Relaxed point defects in Ta2Sc6C7 (P4332)

Each is one defect in a periodic cell, named by the atoms that it adds and removes. Nearby atoms may have rearranged, and its site needn't be the most stable one. Unless it was free, the lattice is the bulk crystal's, which may come from another functional.

One interstitial H atom (C28HSc24Ta8), relaxed in r2SCAN with the lattice free:
61
Lattice="9.2321 -0.0046 -0.0046 -0.0046 9.2321 -0.0046 -0.0046 -0.0046 9.2321" pbc="T T T"
Sc 1.149 8.08 0.978
Sc 8.08 0.983 1.143
C 1.143 1.143 1.137
Sc 1.298 3.438 1.127
Sc 5.608 3.443 1.12
C 1.211 5.759 1.065
C 5.711 5.802 1.133
Sc 8.07 5.905 1.146
C 3.52 7.993 1.133
Ta 5.714 8.094 1.09
C 8.014 8.063 1.082
C 5.759 1.07 1.206
C 3.45 3.499 1.184
Ta 3.42 5.799 1.176
Sc 3.438 1.132 1.292
Sc 5.775 5.75 3.336
C 3.5 1.189 3.444
Ta 5.8 1.181 3.414
Sc 1.133 1.297 3.432
C 5.685 3.377 3.44
Sc 1.126 5.608 3.438
C 3.446 5.685 3.372
C 8.077 5.754 3.427
Sc 7.911 8.045 3.443
C 5.755 8.113 3.39
C 7.994 1.138 3.514
C 1.189 3.449 3.494
Ta 3.495 3.494 3.489
Sc 3.598 8.06 3.458
Sc 8.061 3.463 3.592
Sc 3.444 1.125 5.603
C 5.803 1.138 5.705
Ta 8.094 1.095 5.708
C 3.378 3.445 5.68
C 8.113 3.395 5.749
Sc 3.342 5.774 5.745
H 5.755 5.754 5.749
Sc 8.167 5.758 5.728
C 3.433 8.076 5.749
C 1.071 1.211 5.754
Sc 5.751 3.341 5.769
Ta 1.182 3.419 5.794
C 1.139 5.71 5.797
C 8.063 8.131 5.818
Sc 5.734 8.167 5.753
Sc 1.151 8.069 5.9
Sc 8.046 3.448 7.906
C 8.064 1.087 8.008
C 1.139 3.519 7.988
Sc 3.448 7.911 8.04
Ta 8.015 8.014 8.009
Sc 0.984 1.148 8.075
Sc 5.906 1.151 8.064
C 5.755 3.432 8.071
Sc 3.463 3.597 8.055
Ta 1.096 5.714 8.088
C 3.396 5.754 8.107
C 8.132 5.823 8.058
C 1.088 8.013 8.058
C 5.824 8.063 8.126
Sc 5.759 5.734 8.161
